Relaxed structures from a DFT study of a Si dangling bond (backed by three Si, a model of the Pb1 centre) near the interface of SiO2 on Si(001) (model 4)

They can include metastable forms and reference structures, such as a clean host or a free molecule. Learned potentials proposed many of the starting structures, and made any amorphous part.

A periodic cell (H5O109Si165, charge -1), relaxed in r2SCAN:
279
Lattice="11.5491 0 0 0 11.5491 0 0.6552 -0.0234 34.7783" pbc="T T T"
Si 10.608 11.533 0.241
O 7.766 7.348 0.262
Si 6.195 11.21 0.371
O 10.005 1.478 0.528
Si 1.476 11.526 0.504
Si 6.213 7.727 0.556
Si 1.343 3.915 0.811
O 6.265 1.202 0.898
Si 10.5 4.184 0.936
O 5.557 6.344 1.093
Si 1.509 7.715 1.083
Si 10.661 7.701 1.077
O 9.707 10.732 1.355
O 5.909 3.767 1.675
Si 1.848 1.837 1.949
Si 9.861 2.233 2.004
Si 5.998 9.553 2.034
Si 1.914 9.782 2.094
Si 5.976 2.189 2.177
Si 1.982 5.715 2.227
Si 5.848 5.292 2.302
Si 9.957 5.899 2.355
Si 9.9 9.457 2.36
Si 3.883 1.863 3.296
Si 3.964 9.597 3.319
Si 7.945 1.937 3.433
Si 0.123 1.909 3.519
Si 7.882 5.714 3.483
Si 7.855 9.505 3.51
Si 3.916 5.623 3.579
Si 0.231 9.626 3.719
Si 0.219 5.741 3.773
Si 3.996 11.511 4.735
Si 3.97 7.672 4.773
Si 7.892 11.516 4.784
Si 3.915 3.682 4.863
Si 7.911 3.803 4.876
Si 7.815 7.614 4.888
Si 0.162 0.034 4.954
Si 0.138 3.759 4.984
Si 0.191 7.692 5.039
Si 5.928 11.531 6.129
Si 5.909 3.773 6.163
Si 5.869 7.651 6.196
Si 2.131 11.528 6.233
Si 9.757 11.519 6.248
Si 2.071 3.747 6.307
Si 9.765 3.805 6.31
Si 9.745 7.647 6.268
Si 2.144 7.672 6.298
Si 5.891 5.708 7.542
Si 5.911 9.6 7.532
Si 5.932 1.875 7.56
Si 9.752 1.872 7.638
Si 2.107 5.713 7.615
Si 9.758 5.736 7.634
Si 2.115 9.61 7.626
Si 9.755 9.582 7.601
Si 2.105 1.852 7.664
Si 7.809 5.732 8.935
Si 7.818 9.578 8.932
Si 4.042 1.891 8.985
Si 7.825 1.884 8.974
Si 11.695 1.861 8.981
Si 4.021 5.709 8.975
Si 11.708 5.727 8.956
Si 4.039 9.602 8.982
Si 11.697 9.574 8.952
Si 7.832 3.83 10.318
Si 11.699 3.807 10.327
Si 4.03 7.643 10.324
Si 7.825 7.648 10.303
Si 11.707 7.64 10.32
Si 4.034 11.528 10.349
Si 7.823 11.488 10.301
Si 11.672 11.489 10.331
Si 4.033 3.809 10.364
Si 2.076 3.803 11.69
Si 5.958 3.832 11.734
Si 9.758 3.84 11.682
Si 2.092 7.62 11.675
Si 5.94 7.635 11.713
Si 9.76 7.644 11.661
Si 2.068 11.491 11.654
Si 5.954 11.521 11.716
Si 9.728 11.507 11.673
Si 2.044 1.86 13.012
Si 9.696 1.907 13.016
Si 2.091 9.557 12.997
Si 5.916 9.575 13.036
Si 9.758 9.569 13.009
Si 6.012 1.906 13.075
Si 2.091 5.711 13.086
Si 5.968 5.735 13.137
Si 9.768 5.751 13.085
Si 4.025 1.8 14.281
Si 11.613 1.884 14.327
Si 11.712 9.589 14.325
Si 11.697 5.764 14.448
Si 3.987 9.502 14.385
Si 7.84 9.608 14.369
Si 4.019 5.684 14.471
Si 7.892 5.772 14.545
Si 7.891 1.993 14.56
Si 3.972 3.651 15.685
Si 11.609 3.778 15.724
Si 4.046 11.448 15.665
Si 7.919 11.505 15.745
Si 11.691 11.512 15.67
Si 3.978 7.621 15.822
Si 11.694 7.742 15.775
Si 7.829 7.767 15.819
Si 7.998 3.935 16.073
Si 2.102 0.281 16.894
Si 2.013 3.357 16.865
Si 5.975 0.04 17.016
Si 9.771 8.137 17.089
Si 9.836 11.254 17.084
O 6.786 3.99 17.214
Si 5.905 7.596 17.173
Si 2.035 7.704 17.171
Si 5.429 3.109 17.426
Si 9.958 3.961 17.413
O 5.926 1.573 17.549
O 2.04 1.824 17.451
O 9.831 9.696 17.625
H 5.941 6.257 17.818
O 1.975 4.323 18.168
O 2.154 10.889 18.211
O 9.907 0.708 18.382
O 9.749 7.202 18.43
O 6.059 10.636 18.351
Si 1.854 5.875 18.594
O 4.64 3.325 18.834
Si 2.433 9.409 18.799
Si 5.583 9.168 18.872
Si 9.834 2.222 18.993
Si 10.354 5.786 18.97
O 3.996 9.242 19.195
O 0.389 5.997 19.293
O 3.116 6.106 19.568
O 8.42 2.371 19.785
O 11.014 2.481 20.094
O 1.626 9.44 20.21
O 6.324 8.804 20.28
H 10.15 9.613 20.326
Si 4.57 2.807 20.37
O 9.651 5.53 20.413
O 5.425 6.36 20.726
O 0.896 0.446 20.779
O 3.601 1.582 20.818
O 6.022 2.258 20.774
Si 3.953 5.717 20.876
Si 7.555 2.426 21.144
O 4.107 4.133 21.174
Si 6.321 7.566 21.331
Si 11.693 1.749 21.367
Si 1.371 10.553 21.367
O 7.824 7.058 21.542
Si 9.297 6.431 21.719
Si 10.341 9.255 21.733
O 7.714 3.833 21.938
O 10.357 7.635 21.912
O 3.107 6.354 22.079
O 8.015 1.277 22.194
O 1.008 2.821 22.238
O 2.727 10.943 22.173
Si 3.622 0.764 22.262
O 11.751 9.884 22.279
O 10.606 1.131 22.381
H 4.982 0.37 22.622
O 9.081 9.863 22.565
O 5.68 7.975 22.757
O 9.336 5.487 23.046
Si 9.273 1.386 23.226
Si 8.438 4.172 23.347
O 3.047 1.772 23.412
Si 1.919 2.919 23.6
Si 2.846 5.983 23.617
O 9.309 2.893 23.832
O 2.556 4.4 23.785
O 1.554 6.863 24.054
Si 8.738 10.249 24.093
Si 5.392 7.543 24.287
O 9.161 0.251 24.361
O 4.2 6.447 24.405
O 7.156 10.145 24.364
O 7.34 4.451 24.499
O 1.052 2.628 24.946
O 6.755 6.939 24.945
O 9.557 9.222 25.018
O 5.036 8.865 25.153
Si 0.919 7.066 25.517
Si 6.118 10 25.593
Si 7.237 5.571 25.653
O 11.168 6.111 25.732
O 11.97 8.585 25.841
O 5.235 2.41 25.93
O 5.311 11.366 25.878
H 5.467 3.288 26.253
Si 10.472 9.042 26.331
O 8.654 5.677 26.4
Si 0.938 2.302 26.526
O 2.109 6.564 26.49
Si 5.511 1.11 26.837
O 11.27 1.277 26.789
O 6.131 5.131 26.766
Si 10.059 6.248 26.918
O 6.992 9.545 26.895
O 2.292 1.583 27.023
O 9.897 7.829 27.249
O 10.393 10.4 27.156
O 7.019 1.044 27.41
O 0.714 3.627 27.423
Si 10.66 0.255 27.882
O 2.71 10.691 27.935
Si 2.6 6.593 28.022
O 4.532 1.032 28.143
Si 5.729 5.924 28.14
O 4.136 6.122 28.14
Si 2.945 0.728 28.219
O 10.581 5.454 28.223
O 6.571 7.302 28.228
Si 6.449 8.919 28.291
O 4.874 9.243 28.258
O 9.351 0.952 28.492
O 2.462 8.119 28.509
Si 11.92 4.63 28.647
Si 3.356 9.437 28.721
Si 7.823 1.341 28.772
O 1.633 5.627 28.875
O 7.634 2.91 29.125
O 11.642 11.45 29.105
O 6.181 5.069 29.411
O 7.241 9.533 29.552
O 2.298 1.101 29.672
O 7.261 0.527 30.039
O 11.653 3.889 30.039
Si 6.734 3.756 30.161
O 3.416 9.739 30.284
Si 0.946 0.455 30.357
O 5.444 2.954 30.725
Si 7.314 10.629 30.764
H 7.188 6.79 30.857
O 11.592 1.541 31.128
O 7.651 4.237 31.405
O 1.317 10.797 31.368
Si 11.658 3.121 31.464
O 6.864 7.458 31.466
Si 2.535 9.762 31.628
O 8.686 10.577 31.631
O 6.028 10.512 31.727
O 2.005 8.28 32.026
O 4.35 7.097 32.238
O 4.524 1.074 32.32
Si 5 2.599 32.255
O 1.448 3.301 32.32
O 10.436 3.643 32.369
Si 5.901 7.007 32.682
O 3.595 10.22 32.744
O 3.904 3.648 32.78
O 2.193 5.711 32.799
Si 4.931 11.117 32.759
Si 2.863 7.179 32.873
Si 7.181 4.202 32.975
Si 9.25 10.317 33.142
O 6.311 2.853 33.185
O 6.249 5.504 33.177
O 9.554 8.725 33.168
Si 2.445 4.159 33.256
O 10.047 6.111 33.285
O 10.634 11.073 33.543
Si 10.015 4.514 33.684
O 6.14 8.037 33.913
O 8.445 4.162 33.956
Si 9.788 7.471 34.159
O 8.106 10.795 34.193
O 5.505 11.105 34.253
O 2.934 7.646 34.407

A periodic cell (H5O109Si165, net moment 1 μB), relaxed in r2SCAN:
279
Lattice="11.5491 0 0 0 11.5491 0 0.6552 -0.0234 34.7783" pbc="T T T"
Si 10.524 11.533 0.195
O 7.774 7.351 0.254
Si 6.172 11.209 0.367
O 9.994 1.483 0.509
Si 6.219 7.724 0.544
Si 1.341 3.943 0.777
Si 1.345 11.493 0.763
O 6.27 1.2 0.887
Si 10.499 4.19 0.921
O 5.565 6.342 1.084
Si 1.509 7.674 1.06
Si 10.663 7.697 1.052
O 9.716 10.725 1.35
O 5.928 3.767 1.663
Si 1.913 1.917 1.954
Si 9.863 2.241 1.994
Si 6.013 9.546 2.026
Si 6.004 2.193 2.164
Si 2.004 5.703 2.228
Si 1.96 9.674 2.161
Si 5.867 5.292 2.291
Si 9.966 5.9 2.347
Si 9.899 9.437 2.351
Si 3.934 1.866 3.314
Si 7.959 1.934 3.431
Si 4.018 9.584 3.355
Si 0.13 1.889 3.495
Si 7.895 5.715 3.478
Si 7.863 9.502 3.509
Si 3.941 5.619 3.575
Si 0.213 9.616 3.731
Si 0.232 5.736 3.76
Si 4.015 11.51 4.749
Si 3.994 7.655 4.791
Si 7.91 11.513 4.781
Si 3.94 3.688 4.873
Si 7.929 3.803 4.87
Si 7.831 7.609 4.887
Si 0.18 0.03 4.956
Si 0.167 3.751 4.966
Si 0.21 7.675 5.044
Si 5.951 11.529 6.135
Si 5.934 3.77 6.168
Si 5.894 7.644 6.206
Si 2.148 11.525 6.238
Si 9.771 11.517 6.249
Si 2.091 3.741 6.306
Si 9.789 3.791 6.295
Si 9.76 7.645 6.268
Si 2.162 7.668 6.303
Si 5.913 5.702 7.549
Si 5.929 9.597 7.536
Si 5.95 1.872 7.564
Si 9.771 1.868 7.639
Si 2.123 5.707 7.617
Si 9.786 5.726 7.624
Si 2.13 9.606 7.63
Si 9.773 9.578 7.601
Si 2.12 1.85 7.667
Si 7.836 5.722 8.932
Si 7.837 9.574 8.934
Si 4.058 1.886 8.986
Si 7.843 1.88 8.976
Si 11.71 1.857 8.985
Si 0.177 5.721 8.959
Si 4.039 5.703 8.976
Si 4.055 9.6 8.984
Si 11.712 9.571 8.956
Si 7.851 3.825 10.321
Si 11.714 3.803 10.331
Si 4.044 7.638 10.324
Si 7.846 7.641 10.3
Si 11.723 7.635 10.322
Si 7.84 11.484 10.303
Si 11.688 11.485 10.334
Si 4.048 3.805 10.366
Si 4.049 11.524 10.351
Si 2.092 3.798 11.692
Si 5.974 3.828 11.734
Si 9.775 3.835 11.687
Si 2.107 7.615 11.677
Si 5.957 7.628 11.709
Si 9.776 7.638 11.663
Si 2.083 11.487 11.657
Si 5.969 11.517 11.716
Si 9.744 11.503 11.677
Si 2.058 1.855 13.014
Si 9.71 1.902 13.021
Si 2.105 9.552 12.999
Si 5.931 9.569 13.033
Si 9.773 9.564 13.011
Si 6.027 1.902 13.076
Si 2.105 5.706 13.088
Si 5.982 5.731 13.137
Si 9.782 5.747 13.088
Si 4.04 1.796 14.282
Si 11.627 1.88 14.33
Si 11.726 9.583 14.328
Si 4.002 9.495 14.384
Si 7.853 9.601 14.368
Si 4.033 5.68 14.473
Si 7.904 5.767 14.546
Si 11.711 5.758 14.451
Si 7.903 1.988 14.562
Si 3.986 3.646 15.686
Si 11.617 3.773 15.727
Si 4.059 11.442 15.664
Si 7.93 11.497 15.743
Si 11.702 11.507 15.671
Si 3.99 7.616 15.825
Si 11.707 7.737 15.777
Si 7.838 7.762 15.818
Si 8.008 3.93 16.076
Si 2.115 0.275 16.894
Si 2.024 3.354 16.865
Si 5.987 0.032 17.017
Si 9.781 8.13 17.089
Si 9.845 11.248 17.084
O 6.794 3.987 17.212
Si 5.917 7.591 17.176
Si 2.046 7.7 17.174
O 2.054 1.819 17.445
Si 5.44 3.102 17.431
Si 9.966 3.955 17.416
O 5.942 1.567 17.541
O 9.842 9.689 17.619
H 5.953 6.248 17.811
O 1.986 4.32 18.164
O 2.169 10.884 18.209
O 6.07 10.629 18.35
O 9.909 0.703 18.379
O 9.755 7.194 18.427
Si 1.862 5.87 18.597
O 4.646 3.312 18.834
Si 2.443 9.405 18.803
Si 5.593 9.162 18.878
Si 9.834 2.215 18.995
Si 10.36 5.781 18.974
O 4.005 9.235 19.195
O 0.395 5.991 19.29
O 3.12 6.103 19.571
O 8.418 2.367 19.782
O 11.014 2.475 20.093
O 1.63 9.437 20.209
O 6.332 8.796 20.283
H 10.146 9.6 20.323
Si 4.573 2.798 20.375
O 9.656 5.524 20.414
O 5.428 6.354 20.727
O 0.896 0.441 20.777
O 3.602 1.575 20.823
O 6.025 2.249 20.776
Si 3.957 5.711 20.881
Si 7.558 2.419 21.145
O 4.109 4.127 21.173
Si 6.326 7.557 21.334
Si 11.696 1.745 21.367
Si 1.37 10.549 21.369
O 7.827 7.047 21.546
Si 9.301 6.423 21.723
Si 10.338 9.247 21.732
O 7.715 3.825 21.94
O 10.359 7.628 21.915
O 3.11 6.345 22.084
O 8.023 1.27 22.19
O 1.013 2.823 22.229
O 2.725 10.937 22.176
Si 3.619 0.758 22.267
O 11.747 9.88 22.276
O 10.614 1.132 22.387
H 4.979 0.366 22.631
O 9.075 9.855 22.56
O 5.683 7.966 22.76
O 9.34 5.477 23.049
Si 9.276 1.381 23.227
Si 8.438 4.165 23.35
O 3.039 1.765 23.416
Si 1.913 2.916 23.596
Si 2.849 5.975 23.622
O 9.303 2.884 23.841
O 2.553 4.394 23.794
O 1.565 6.861 24.067
Si 8.725 10.245 24.085
Si 5.39 7.537 24.288
O 9.162 0.242 24.359
O 4.204 6.435 24.412
O 7.14 10.156 24.353
O 7.339 4.452 24.503
O 1.03 2.623 24.933
O 6.751 6.942 24.958
O 9.525 9.21 25.019
O 5.024 8.863 25.147
Si 0.921 7.084 25.522
Si 6.096 10.01 25.575
Si 7.24 5.572 25.654
O 11.18 6.116 25.743
O 11.955 8.601 25.825
O 5.169 2.42 25.922
O 5.279 11.372 25.859
H 5.433 3.294 26.232
Si 10.457 9.044 26.32
O 8.657 5.68 26.402
Si 0.901 2.297 26.509
O 2.109 6.621 26.519
Si 5.462 1.118 26.817
O 11.2 1.313 26.783
O 6.137 5.13 26.775
Si 10.061 6.253 26.918
O 6.963 9.568 26.89
O 2.23 1.534 27.009
O 10.379 10.408 27.14
O 9.899 7.834 27.253
O 6.968 1.071 27.399
O 0.719 3.626 27.414
Si 10.614 0.266 27.863
Si 2.595 6.598 28.048
O 2.662 10.669 27.978
O 4.486 1.02 28.127
Si 5.726 5.931 28.137
O 4.133 6.122 28.15
Si 2.902 0.713 28.214
O 10.579 5.454 28.225
O 6.559 7.316 28.231
Si 6.418 8.931 28.274
O 4.841 9.24 28.256
O 9.293 0.92 28.495
Si 11.916 4.625 28.635
O 2.457 8.101 28.608
Si 7.775 1.347 28.759
Si 3.34 9.434 28.762
O 1.635 5.609 28.883
O 7.623 2.919 29.12
O 11.602 11.481 29.09
O 6.189 5.1 29.427
O 7.186 9.545 29.553
O 2.27 1.108 29.672
O 7.193 0.545 30.033
O 11.643 3.876 30.027
Si 6.738 3.774 30.157
Si 0.913 0.464 30.339
O 3.443 9.77 30.326
O 5.444 2.974 30.726
H 7.076 6.892 30.748
Si 7.25 10.647 30.749
O 11.579 1.538 31.151
O 1.276 10.794 31.345
O 7.66 4.233 31.406
Si 11.649 3.123 31.451
O 6.887 7.49 31.476
Si 2.513 9.796 31.634
O 8.628 10.586 31.614
O 5.976 10.532 31.741
O 2.004 8.31 32.043
O 4.354 7.118 32.224
Si 5 2.634 32.252
O 1.44 3.315 32.313
O 4.499 1.118 32.355
O 10.431 3.642 32.367
Si 5.907 7.024 32.667
O 3.904 3.69 32.769
O 2.181 5.739 32.788
O 3.506 10.32 32.798
Si 4.892 11.152 32.77
Si 2.869 7.199 32.859
Si 7.183 4.22 32.969
O 9.537 8.726 33.145
Si 9.199 10.308 33.107
O 6.303 2.877 33.195
Si 2.441 4.186 33.224
O 6.249 5.522 33.166
O 10.057 6.115 33.269
O 10.591 11.073 33.509
Si 10.01 4.519 33.669
O 6.146 8.047 33.907
O 8.442 4.182 33.958
Si 9.784 7.474 34.133
O 8.078 10.785 34.184
O 5.461 11.12 34.273
O 2.954 7.653 34.401

A periodic cell (H5O109Si165, charge +1), relaxed in r2SCAN:
279
Lattice="11.5491 0 0 0 11.5491 0 0.6552 -0.0234 34.7783" pbc="T T T"
Si 10.456 0.003 0.181
O 7.779 7.357 0.25
Si 6.159 11.214 0.361
O 9.952 1.504 0.48
Si 6.222 7.727 0.531
Si 1.34 3.981 0.754
O 6.276 1.204 0.882
Si 10.498 4.204 0.91
Si 1.499 7.673 1.04
Si 10.657 7.712 1.03
Si 1.252 11.525 0.999
O 5.569 6.347 1.078
O 9.729 10.76 1.386
O 5.943 3.773 1.656
Si 1.998 1.981 1.931
Si 9.848 2.256 1.977
Si 6.016 9.547 2.017
Si 6.024 2.203 2.152
Si 2.024 5.716 2.227
Si 1.997 9.644 2.191
Si 5.883 5.299 2.281
Si 9.975 5.913 2.34
Si 9.889 9.432 2.349
Si 3.976 1.874 3.339
Si 7.967 1.934 3.434
Si 4.053 9.584 3.381
Si 0.125 1.834 3.452
Si 7.908 5.719 3.472
Si 7.857 9.501 3.509
Si 3.963 5.625 3.572
Si 0.245 5.729 3.745
Si 0.19 9.607 3.74
Si 4.015 7.648 4.803
Si 4.034 11.512 4.762
Si 7.924 11.511 4.779
Si 0.208 3.732 4.934
Si 3.967 3.702 4.882
Si 7.945 3.806 4.864
Si 7.844 7.607 4.886
Si 0.199 0.018 4.962
Si 0.236 7.654 5.046
Si 5.973 11.528 6.144
Si 5.96 3.771 6.174
Si 5.916 7.64 6.214
Si 2.167 11.521 6.245
Si 2.112 3.731 6.303
Si 9.817 3.766 6.269
Si 9.776 7.646 6.26
Si 2.184 7.663 6.309
Si 9.78 11.51 6.251
Si 5.946 9.594 7.54
Si 5.969 1.871 7.568
Si 9.792 1.863 7.637
Si 2.138 5.699 7.616
Si 5.934 5.698 7.553
Si 9.822 5.712 7.603
Si 2.145 9.601 7.635
Si 9.792 9.572 7.603
Si 2.136 1.845 7.671
Si 7.865 5.71 8.92
Si 7.855 9.568 8.935
Si 0.178 1.852 8.987
Si 4.076 1.881 8.988
Si 7.862 1.876 8.976
Si 0.196 5.713 8.958
Si 4.056 5.694 8.976
Si 0.179 9.565 8.96
Si 4.072 9.594 8.987
Si 7.873 3.82 10.32
Si 11.73 3.797 10.334
Si 4.059 7.63 10.322
Si 7.869 7.631 10.294
Si 11.739 7.628 10.322
Si 7.859 11.479 10.303
Si 11.704 11.479 10.337
Si 4.064 3.798 10.368
Si 4.064 11.518 10.352
Si 2.108 3.793 11.694
Si 5.992 3.823 11.732
Si 9.792 3.829 11.69
Si 2.123 7.608 11.678
Si 5.976 7.617 11.703
Si 9.793 7.631 11.664
Si 2.099 11.481 11.659
Si 5.986 11.512 11.715
Si 9.76 11.498 11.679
Si 2.072 1.85 13.016
Si 9.724 1.897 13.024
Si 2.119 9.546 12.999
Si 5.947 9.56 13.028
Si 9.788 9.558 13.011
Si 6.043 1.897 13.075
Si 2.119 5.7 13.091
Si 5.997 5.725 13.137
Si 9.796 5.742 13.091
Si 4.054 1.793 14.281
Si 11.641 1.876 14.332
Si 11.74 9.577 14.329
Si 4.018 9.487 14.382
Si 7.867 9.593 14.366
Si 4.047 5.676 14.474
Si 7.917 5.762 14.547
Si 11.725 5.754 14.454
Si 7.916 1.983 14.563
Si 3.999 3.642 15.685
Si 11.625 3.769 15.729
Si 4.073 11.437 15.659
Si 7.942 11.49 15.739
Si 11.714 11.502 15.67
Si 4.002 7.612 15.827
Si 11.722 7.732 15.778
Si 7.849 7.757 15.819
Si 8.02 3.926 16.081
Si 2.127 0.27 16.892
Si 2.036 3.351 16.863
Si 6 0.026 17.015
Si 9.793 8.125 17.088
Si 9.856 11.244 17.084
O 6.801 3.985 17.209
Si 5.929 7.588 17.18
Si 2.059 7.697 17.178
O 2.067 1.815 17.435
Si 5.45 3.097 17.434
Si 9.975 3.952 17.42
O 5.96 1.564 17.527
O 9.854 9.685 17.613
H 5.966 6.241 17.804
O 1.995 4.317 18.16
O 2.182 10.881 18.204
O 6.081 10.624 18.346
O 9.916 0.7 18.374
O 9.763 7.188 18.423
Si 1.872 5.866 18.6
O 4.649 3.298 18.83
Si 2.452 9.405 18.808
Si 5.604 9.16 18.883
Si 9.841 2.21 18.998
Si 10.368 5.778 18.979
O 4.016 9.232 19.191
O 0.403 5.989 19.287
O 3.13 6.099 19.572
O 8.426 2.365 19.78
O 11.025 2.472 20.088
O 1.637 9.437 20.209
O 6.343 8.796 20.285
H 10.148 9.595 20.323
Si 4.579 2.792 20.377
O 9.663 5.522 20.415
O 5.434 6.357 20.726
O 0.902 0.439 20.777
O 3.607 1.571 20.827
O 6.033 2.242 20.767
Si 3.966 5.709 20.884
Si 7.564 2.416 21.145
O 4.121 4.125 21.17
Si 6.334 7.556 21.337
Si 11.704 1.745 21.367
Si 1.374 10.548 21.372
O 7.834 7.043 21.545
Si 9.307 6.42 21.727
Si 10.34 9.244 21.732
O 7.717 3.822 21.941
O 10.365 7.625 21.917
O 3.115 6.341 22.087
O 8.03 1.266 22.188
O 1.021 2.826 22.224
O 2.728 10.934 22.179
Si 3.622 0.756 22.273
O 11.749 9.878 22.274
O 10.62 1.137 22.388
H 4.982 0.365 22.637
O 9.075 9.851 22.558
O 5.69 7.965 22.762
O 9.344 5.473 23.052
Si 9.281 1.38 23.228
O 3.039 1.762 23.42
Si 8.438 4.163 23.352
Si 1.915 2.916 23.594
Si 2.855 5.974 23.626
O 9.301 2.882 23.846
O 2.555 4.393 23.799
O 1.576 6.864 24.076
Si 8.72 10.246 24.081
Si 5.393 7.539 24.29
O 7.133 10.169 24.349
O 9.167 0.239 24.358
O 4.211 6.433 24.415
O 7.338 4.455 24.503
O 1.023 2.623 24.927
O 6.754 6.949 24.967
O 9.507 9.206 25.021
O 5.021 8.867 25.144
Si 0.927 7.1 25.525
Si 6.085 10.023 25.564
Si 7.245 5.576 25.654
O 11.194 6.122 25.751
O 11.948 8.614 25.814
O 5.263 11.382 25.849
O 5.121 2.433 25.922
H 5.409 3.305 26.217
Si 10.449 9.048 26.314
O 8.664 5.683 26.4
Si 0.882 2.296 26.499
O 2.112 6.664 26.538
Si 5.432 1.129 26.806
O 11.165 1.333 26.776
O 6.145 5.136 26.782
Si 10.066 6.259 26.917
O 6.946 9.59 26.89
O 2.196 1.509 27.005
O 10.371 10.412 27.134
O 9.902 7.838 27.255
O 6.938 1.101 27.391
O 0.718 3.624 27.41
Si 10.589 0.275 27.849
O 2.634 10.659 28.009
O 4.461 1.013 28.12
Si 5.728 5.942 28.135
Si 2.596 6.606 28.065
Si 2.879 0.707 28.212
O 10.581 5.459 28.227
O 4.135 6.129 28.157
O 6.556 7.331 28.235
Si 6.402 8.944 28.266
O 4.824 9.245 28.265
O 9.261 0.91 28.49
Si 11.916 4.627 28.625
Si 7.752 1.36 28.748
O 2.458 8.092 28.674
Si 3.331 9.435 28.79
O 1.64 5.6 28.884
O 7.627 2.933 29.121
O 11.576 11.505 29.084
O 6.195 5.122 29.436
O 7.157 9.559 29.557
O 2.255 1.116 29.674
O 7.158 0.566 30.027
O 11.638 3.877 30.021
Si 6.746 3.793 30.152
Si 0.894 0.475 30.328
O 3.453 9.793 30.355
O 5.451 2.991 30.726
H 7.038 6.96 30.701
Si 7.213 10.669 30.738
O 11.573 1.542 31.167
O 1.249 10.8 31.339
Si 11.642 3.128 31.44
O 7.666 4.241 31.41
O 6.898 7.512 31.475
Si 2.497 9.826 31.641
O 8.594 10.605 31.609
O 5.949 10.555 31.75
O 1.999 8.339 32.063
Si 5.002 2.66 32.247
O 4.355 7.137 32.219
O 1.431 3.333 32.314
O 4.484 1.151 32.375
O 10.425 3.64 32.366
Si 5.911 7.04 32.654
O 3.906 3.724 32.757
O 2.173 5.767 32.795
O 3.456 10.382 32.831
Si 4.868 11.181 32.774
Si 2.873 7.222 32.852
Si 7.182 4.237 32.965
O 9.519 8.727 33.123
Si 9.168 10.304 33.086
O 6.295 2.901 33.204
Si 2.441 4.211 33.197
O 6.252 5.542 33.164
O 10.063 6.121 33.259
O 10.574 11.058 33.505
Si 10.005 4.525 33.654
O 6.151 8.061 33.9
O 8.44 4.2 33.963
Si 9.776 7.478 34.11
O 8.072 10.781 34.19
O 5.439 11.134 34.282
O 2.969 7.672 34.401
